Relaxed structures from a DFT study of these cases:
- the reaction In* + 3 F* → In vacancy + InF3(g) at a top In atom (originally bonded to 3 O and 3 F) on fluorinated bixbyite In2O3(111), with 3.4 F per nm²
- the reaction In* + 3 F* + Hhfac(g) → In vacancy + InF2(hfac)(g) + HF(g) at a top In atom (originally bonded to 3 O and 3 F) on fluorinated bixbyite In2O3(111), with 3.4 F per nm²
- a top In atom (originally bonded to 3 O and 3 F) carrying 1 hfac (the surface has 1 F fewer) on fluorinated bixbyite In2O3(111), with 3.4 F per nm²
- the reaction In(hfac)* + 2 F* → In vacancy + InF2(hfac)(g) at a top In atom (originally bonded to 3 O and 3 F) on fluorinated bixbyite In2O3(111), with 3.4 F per nm²
- the reaction In* + F* + Hhfac(g) → In(hfac)* + HF(g) at a top In atom (originally bonded to 3 O and 3 F) on fluorinated bixbyite In2O3(111), with 3.4 F per nm²

They can include metastable forms and reference structures, such as a clean host or a free molecule. Learned potentials proposed many of the starting structures, and made any amorphous part.

A slab (C5F17HIn48O68), relaxed in r2SCAN+rVV10 with the first 43 atoms held:
139
Lattice="14.3236 0 0 -7.1618 12.4046 0 0 0 27.5" pbc="T T F"
F 4.151 0.143 6.001
F 12.12 3.526 6
F 5.206 8.733 6
F -0.077 6.39 6.285
F 1.662 9.144 6.285
F -1.592 9.274 6.285
O 3.451 6.006 6.653
O -3.689 6.41 6.653
O 0.23 12.391 6.653
O 8.844 3.03 6.839
O 5.36 3.228 6.839
O 7.274 6.145 6.839
O 10.521 0.148 6.889
O 2.026 3.216 6.889
O 8.93 9.039 6.889
In -1.907 5.341 7.19
In 3.485 8.084 7.189
In -1.586 11.382 7.19
In 3.672 1.929 7.34
In 7.034 1.99 7.258
In 10.812 2.217 7.339
In 9.079 5.097 7.258
In 5.366 5.315 7.258
In 6.993 8.256 7.339
In -0.003 8.269 7.433
In 1.715 5.209 7.535
In -3.512 8.311 7.535
In 1.789 11.287 7.535
In 0.351 2.24 7.654
In -5.401 10.977 7.653
In 5.042 11.591 7.654
O 1.878 0.639 7.798
O 12.827 1.309 7.797
O 6.772 10.455 7.797
O -0.246 4.362 8.107
O 3.502 10.012 8.106
O -3.265 10.432 8.107
O 5.278 0.785 8.201
O 11.001 4.179 8.202
O 5.2 7.438 8.201
O -1.668 7.31 8.318
O 1.661 7.307 8.317
O -0.001 10.191 8.318
O 7.295 2.245 9.335
O 5.443 4.937 9.323
O 8.699 5.203 9.32
O 10.548 1.834 9.538
O 7.455 8.219 9.529
O 3.47 2.341 9.557
O 1.933 4.871 9.719
O -3.9 8.284 9.705
O 1.964 11.648 9.702
O 0.299 2.025 9.839
O -5.557 11.124 9.828
O 5.266 11.657 9.841
In 2.052 0.846 10.134
In 6.884 10.185 10.149
In 5.408 1.291 10.211
In 12.548 1.348 10.151
In 10.469 4.049 10.194
In 5.594 7.074 10.191
In -0.004 4.155 10.339
In -3.567 10.314 10.308
In 3.57 10.339 10.308
In 7.145 4.136 10.365
In 8.746 1.201 10.462
In 3.817 4.227 10.486
In 1.764 6.919 10.485
In 8.909 6.978 10.453
In -2.046 7.371 10.496
In 0.271 10.487 10.471
O 1.899 9.033 10.775
O -1.596 9.522 10.794
O -1.942 3.386 10.876
O -0.296 6.23 10.855
O 5.188 9.047 10.927
O -3.27 12.361 10.916
O 6.859 0.045 11.128
O 10.811 5.93 11.097
O 3.797 6.431 11.073
O 5.558 3.065 11.384
O 8.869 3.322 11.376
O 6.995 6.031 11.38
O 1.63 0.902 12.292
O 7.18 10.474 12.29
O 12.699 0.988 12.358
O 9.104 0.835 12.459
O 3.281 4.169 12.534
O 9.018 7.484 12.453
O -3.878 10.197 12.512
O 3.626 10.681 12.5
O 0.216 3.861 12.556
O 1.589 6.95 12.742
O -1.884 7.613 12.821
O 0.39 10.203 12.819
In 12.511 3.104 13.012
In 2.114 9.076 12.967
In -1.742 9.655 12.989
In 5.38 9.429 13.092
In -3.627 12.296 13.075
In -0.327 6.047 13.154
In 3.609 6.161 13.222
In 7.16 12.358 13.211
In 1.91 2.81 13.304
In 10.622 6.349 13.311
In 0.166 12.401 13.324
In 10.818 0.183 13.448
In 8.931 2.966 13.46
In 5.251 3.18 13.466
In 7.288 6.301 13.458
In 8.751 9.289 13.451
O -2.135 5.027 13.65
O 3.825 8.184 13.764
O -1.758 11.585 13.765
O 3.718 1.801 13.884
O 7.042 2.111 13.876
O 8.929 5.053 13.877
O 5.467 5.255 13.871
O 10.848 2.251 13.983
O 6.922 8.312 14.007
F -5.552 11.375 14.343
F 5.496 11.448 14.315
F -4.163 8.133 14.646
F 1.953 11.921 14.649
O 0.361 1.82 14.681
O 2.152 4.202 14.996
F 0.168 6.114 15.116
C 0.121 2.208 15.9
C 1.473 4.296 16.036
F 12.347 1.155 16.143
F 2.574 6.377 16.375
C 0.525 3.358 16.526
F 6.96 12.402 16.612
C 13.577 1.219 16.685
C 1.927 5.4 17.009
H 0.141 3.535 17.52
F 0.937 5.912 17.729
F 2.804 4.826 17.867
F -0.882 1.543 17.968

A slab (C5F17HIn48O68), relaxed in r2SCAN+rVV10 with the first 43 atoms held:
139
Lattice="14.3236 0 0 -7.1618 12.4046 0 0 0 27.5" pbc="T T F"
F 4.151 0.143 6.001
F 12.12 3.526 6
F 5.206 8.733 6
F -0.077 6.39 6.285
F 1.662 9.144 6.285
F -1.592 9.274 6.285
O 3.451 6.006 6.653
O -3.689 6.41 6.653
O 0.23 12.391 6.653
O 8.844 3.03 6.839
O 5.36 3.228 6.839
O 7.274 6.145 6.839
O 10.521 0.148 6.889
O 2.026 3.216 6.889
O 8.93 9.039 6.889
In -1.907 5.341 7.19
In 3.485 8.084 7.189
In -1.586 11.382 7.19
In 3.672 1.929 7.34
In 7.034 1.99 7.258
In 10.812 2.217 7.339
In 9.079 5.097 7.258
In 5.366 5.315 7.258
In 6.993 8.256 7.339
In -0.003 8.269 7.433
In 1.715 5.209 7.535
In -3.512 8.311 7.535
In 1.789 11.287 7.535
In 0.351 2.24 7.654
In -5.401 10.977 7.653
In 5.042 11.591 7.654
O 1.878 0.639 7.798
O 12.827 1.309 7.797
O 6.772 10.455 7.797
O -0.246 4.362 8.107
O 3.502 10.012 8.106
O -3.265 10.432 8.107
O 5.278 0.785 8.201
O 11.001 4.179 8.202
O 5.2 7.438 8.201
O -1.668 7.31 8.318
O 1.661 7.307 8.317
O -0.001 10.191 8.318
O 7.299 2.243 9.335
O 5.449 4.933 9.322
O 8.701 5.201 9.321
O 10.55 1.834 9.538
O 7.456 8.214 9.527
O 3.471 2.339 9.555
O 1.933 4.869 9.716
O -3.903 8.288 9.707
O 1.962 11.649 9.701
O 0.298 2.024 9.843
O -5.557 11.132 9.829
O 5.266 11.657 9.842
In 2.05 0.853 10.143
In 12.547 1.347 10.149
In 6.884 10.18 10.14
In 5.41 1.289 10.211
In 10.47 4.048 10.194
In 5.594 7.068 10.191
In -0.003 4.158 10.34
In -3.573 10.32 10.313
In 3.567 10.338 10.307
In 7.149 4.132 10.368
In 8.748 1.201 10.464
In 3.82 4.224 10.481
In 1.77 6.917 10.481
In 8.91 6.975 10.454
In -2.051 7.377 10.493
In 0.27 10.487 10.471
O -0.301 6.235 10.845
O 1.894 9.032 10.771
O -1.603 9.534 10.795
O -1.941 3.381 10.88
O 5.185 9.045 10.917
O -3.275 12.369 10.928
O 6.862 0.046 11.132
O 10.814 5.927 11.097
O 3.802 6.423 11.074
O 5.565 3.059 11.384
O 8.874 3.32 11.382
O 6.999 6.028 11.38
O 1.622 0.918 12.32
O 7.191 10.456 12.271
O 12.701 0.984 12.365
O 9.111 0.84 12.464
O 3.29 4.153 12.52
O 9.022 7.48 12.455
O -3.888 10.212 12.526
O 3.615 10.675 12.492
O 0.217 3.878 12.555
O 1.593 6.941 12.721
O -1.897 7.62 12.806
O 0.387 10.2 12.82
In 12.517 3.107 13.014
In 2.109 9.066 12.964
In -1.747 9.661 12.991
In -0.333 6.064 13.134
In 5.378 9.41 13.08
In -3.629 12.31 13.087
In 3.599 6.143 13.232
In 7.153 12.339 13.19
In 1.908 2.834 13.338
In 10.625 6.347 13.313
In 0.17 12.401 13.326
In 10.82 0.171 13.447
In 8.944 2.958 13.468
In 5.255 3.175 13.467
In 7.29 6.291 13.459
In 8.747 9.284 13.453
O -2.124 5.031 13.663
O 3.822 8.173 13.753
O -1.758 11.592 13.766
O 3.712 1.811 13.911
O 7.048 2.108 13.878
O 8.937 5.046 13.878
O 5.469 5.248 13.87
O 10.868 2.238 14.005
O 6.922 8.302 14.004
F 5.507 11.376 14.274
F -5.6 11.384 14.361
F -4.163 8.134 14.647
F 1.956 11.917 14.649
O 0.343 1.975 14.748
O 2.187 4.359 14.932
F 0.154 6.316 15.086
C -0.009 2.548 15.856
C 1.477 4.548 15.947
F 12.715 0.797 15.995
F 2.634 6.609 16.192
C 0.437 3.72 16.42
C 13.25 1.808 16.687
C 1.992 5.658 16.879
F 12.265 2.626 17.062
H -0.049 4.032 17.334
F 1.053 6.212 17.632
F 2.896 5.083 17.704
F -0.517 1.293 17.793

A slab (C5F17HIn48O68), relaxed in r2SCAN+rVV10 with the first 43 atoms held:
139
Lattice="14.3236 0 0 -7.1618 12.4046 0 0 0 27.5" pbc="T T F"
F 4.151 0.143 6.001
F 12.12 3.526 6
F 5.206 8.733 6
F -0.077 6.39 6.285
F 1.662 9.144 6.285
F -1.592 9.274 6.285
O 3.451 6.006 6.653
O -3.689 6.41 6.653
O 0.23 12.391 6.653
O 8.844 3.03 6.839
O 5.36 3.228 6.839
O 7.274 6.145 6.839
O 10.521 0.148 6.889
O 2.026 3.216 6.889
O 8.93 9.039 6.889
In -1.907 5.341 7.19
In 3.485 8.084 7.189
In -1.586 11.382 7.19
In 3.672 1.929 7.34
In 7.034 1.99 7.258
In 10.812 2.217 7.339
In 9.079 5.097 7.258
In 5.366 5.315 7.258
In 6.993 8.256 7.339
In -0.003 8.269 7.433
In 1.715 5.209 7.535
In -3.512 8.311 7.535
In 1.789 11.287 7.535
In 0.351 2.24 7.654
In -5.401 10.977 7.653
In 5.042 11.591 7.654
O 1.878 0.639 7.798
O 12.827 1.309 7.797
O 6.772 10.455 7.797
O -0.246 4.362 8.107
O 3.502 10.012 8.106
O -3.265 10.432 8.107
O 5.278 0.785 8.201
O 11.001 4.179 8.202
O 5.2 7.438 8.201
O -1.668 7.31 8.318
O 1.661 7.307 8.317
O -0.001 10.191 8.318
O 7.311 2.264 9.32
O 5.443 4.948 9.33
O 8.716 5.21 9.324
O 10.564 1.842 9.528
O 3.469 2.343 9.538
O 7.44 8.226 9.535
O 1.928 4.878 9.709
O -3.912 8.293 9.702
O 1.975 11.635 9.701
O 0.3 2.018 9.847
O -5.566 11.138 9.834
O 5.262 11.647 9.837
In 2.052 0.861 10.159
In 5.429 1.296 10.199
In 12.544 1.345 10.158
In 10.501 4.051 10.206
In 5.559 7.066 10.209
In 6.88 10.191 10.163
In -0.003 4.146 10.315
In -3.584 10.331 10.319
In 3.568 10.333 10.312
In 8.763 1.204 10.432
In 7.158 4.138 10.37
In 8.897 6.982 10.441
In 3.819 4.217 10.464
In 1.776 6.923 10.473
In -2.068 7.415 10.487
In 0.258 10.482 10.478
O -0.306 6.259 10.798
O 1.883 9.023 10.793
O -1.621 9.543 10.831
O -1.922 3.388 10.93
O 5.185 9.043 10.935
O -3.263 12.386 10.897
O 6.909 0.06 11.079
O 10.849 5.928 11.119
O 3.755 6.427 11.13
O 5.595 3.042 11.381
O 8.89 3.327 11.364
O 6.991 6.033 11.377
O 12.664 0.953 12.305
O 7.17 10.493 12.327
O 1.665 0.891 12.367
O 9.155 0.856 12.432
O 9.041 7.481 12.425
O 0.26 3.935 12.514
O 3.324 4.074 12.463
O -3.942 10.263 12.511
O 3.614 10.655 12.51
O 1.478 6.963 12.833
O -1.917 7.643 12.859
O 0.37 10.202 12.85
In -0.373 6.051 12.982
In 2.095 9.078 12.982
In -3.598 12.391 13.05
In -1.698 3.058 13.097
In 5.342 9.388 13.099
In -1.789 9.718 13.065
In 7.133 12.392 13.228
In 7.383 0.038 13.281
In 3.494 6.043 13.326
In 10.629 6.31 13.317
In 10.845 0.184 13.433
In 8.974 2.958 13.445
In 8.723 9.259 13.414
In 1.895 2.932 13.454
In 5.25 3.165 13.465
In 7.275 6.269 13.459
O -1.707 11.749 13.583
O -2.024 5.045 13.748
O 3.775 8.122 13.756
O 7.075 2.135 13.862
O 8.947 5.038 13.852
O 5.455 5.233 13.877
O 3.664 1.857 14.024
O 10.899 2.258 14.002
O 6.896 8.281 13.978
F 0.048 1.915 14.323
F 5.445 11.496 14.321
F 1.967 11.949 14.633
F 2.186 4.746 14.653
F -4.409 7.852 14.746
O -5.772 11.155 14.742
O -3.074 10.115 15.049
C -5.706 10.935 16.033
C -3.542 9.74 16.122
F -1.844 8.084 16.175
F 14.137 0.188 16.374
C -4.74 10.246 16.711
F 6.403 10.525 16.722
C 7.404 11.409 16.835
C -2.729 8.725 16.948
F -3.5 7.824 17.554
H -4.914 10.041 17.758
F -2.041 9.388 17.898
F -6.645 11.552 18.135

A slab (C5F17HIn48O68), relaxed in r2SCAN+rVV10 with the first 43 atoms held:
139
Lattice="14.3236 0 0 -7.1618 12.4046 0 0 0 27.5" pbc="T T F"
F 4.151 0.143 6.001
F 12.12 3.526 6
F 5.206 8.733 6
F -0.077 6.39 6.285
F 1.662 9.144 6.285
F -1.592 9.274 6.285
O 3.451 6.006 6.653
O -3.689 6.41 6.653
O 0.23 12.391 6.653
O 8.844 3.03 6.839
O 5.36 3.228 6.839
O 7.274 6.145 6.839
O 10.521 0.148 6.889
O 2.026 3.216 6.889
O 8.93 9.039 6.889
In -1.907 5.341 7.19
In 3.485 8.084 7.189
In -1.586 11.382 7.19
In 3.672 1.929 7.34
In 7.034 1.99 7.258
In 10.812 2.217 7.339
In 9.079 5.097 7.258
In 5.366 5.315 7.258
In 6.993 8.256 7.339
In -0.003 8.269 7.433
In 1.715 5.209 7.535
In -3.512 8.311 7.535
In 1.789 11.287 7.535
In 0.351 2.24 7.654
In -5.401 10.977 7.653
In 5.042 11.591 7.654
O 1.878 0.639 7.798
O 12.827 1.309 7.797
O 6.772 10.455 7.797
O -0.246 4.362 8.107
O 3.502 10.012 8.106
O -3.265 10.432 8.107
O 5.278 0.785 8.201
O 11.001 4.179 8.202
O 5.2 7.438 8.201
O -1.668 7.31 8.318
O 1.661 7.307 8.317
O -0.001 10.191 8.318
O 7.309 2.257 9.323
O 5.448 4.951 9.332
O 8.714 5.209 9.326
O 10.559 1.837 9.528
O 3.475 2.348 9.536
O 7.442 8.227 9.534
O 1.931 4.879 9.709
O -3.911 8.286 9.698
O 1.972 11.635 9.706
O 0.296 2.022 9.838
O -5.566 11.142 9.833
O 5.27 11.642 9.839
In 2.053 0.869 10.143
In 5.432 1.301 10.196
In 12.541 1.345 10.15
In 10.497 4.045 10.205
In 5.565 7.071 10.211
In 6.895 10.188 10.183
In -0.003 4.146 10.312
In -3.59 10.322 10.315
In 3.576 10.333 10.315
In 8.758 1.2 10.444
In 7.16 4.14 10.374
In 8.896 6.983 10.447
In 3.822 4.224 10.463
In 1.777 6.925 10.473
In -2.072 7.404 10.486
In 0.259 10.482 10.478
O -0.302 6.26 10.794
O 1.891 9.026 10.794
O -1.622 9.537 10.825
O -1.923 3.385 10.928
O -3.258 12.382 10.883
O 5.202 9.049 10.954
O 6.887 0.052 11.102
O 10.844 5.919 11.119
O 3.758 6.435 11.128
O 5.596 3.045 11.383
O 8.887 3.31 11.361
O 6.994 6.039 11.385
O 1.662 0.929 12.327
O 12.65 0.943 12.292
O 9.133 0.841 12.446
O 9.052 7.496 12.423
O 7.214 10.484 12.366
O 0.263 3.943 12.505
O 3.333 4.086 12.465
O -3.943 10.265 12.499
O 3.622 10.654 12.514
O 1.48 6.972 12.836
O -1.92 7.623 12.849
O 0.364 10.206 12.835
In -0.372 6.046 12.977
In 2.101 9.087 12.982
In -1.784 9.697 13.043
In -3.611 12.401 13.013
In -1.704 3.051 13.092
In 5.37 9.397 13.118
In 14.301 -0.001 13.19
In 7.352 0.021 13.3
In 3.502 6.055 13.324
In 10.619 6.283 13.321
In 10.838 0.175 13.437
In 1.896 2.943 13.444
In 8.96 2.934 13.443
In 5.249 3.176 13.465
In 7.291 6.284 13.469
In 8.795 9.237 13.506
O -2.021 5.033 13.748
O -1.751 11.712 13.676
O 8.934 5.008 13.829
O 3.789 8.131 13.756
O 7.055 2.116 13.869
O 5.463 5.245 13.879
O 3.662 1.855 14.008
O 10.893 2.245 14
O 6.928 8.298 14.017
F 0.011 1.921 14.281
F 5.466 11.484 14.323
F 1.955 11.922 14.636
F 2.184 4.748 14.651
O -5.568 11.412 14.701
F 9.814 7.692 14.785
O -3.157 9.777 14.97
F -0.715 9.857 15.861
C -2.994 10.524 15.937
C -5.168 11.699 15.908
F 14.142 0.124 16.333
F 1.478 1.516 16.527
C -3.992 11.344 16.52
C -1.6 10.547 16.601
C 1.091 0.242 16.713
F -1.141 11.79 16.753
H -3.789 11.776 17.49
F -1.661 9.973 17.811
F -6.005 12.395 18.025

A molecule (C5F8HInO2), relaxed in r2SCAN+rVV10:
17
C5F8HInO2
In -2.084 1.622 -0.233
F -3.067 2.037 1.371
F -2.483 2.284 -1.999
O -0.013 1.846 0.136
C 0.821 0.898 0.206
C 2.252 1.398 0.479
F 2.278 2.09 1.621
F 2.641 2.205 -0.513
F 3.134 0.397 0.574
C 0.604 -0.47 0.07
C -0.643 -1.038 -0.181
C -0.748 -2.569 -0.31
F -1.589 -3.041 0.614
F 0.432 -3.178 -0.154
F -1.226 -2.886 -1.517
O -1.761 -0.466 -0.328
H 1.451 -1.13 0.164
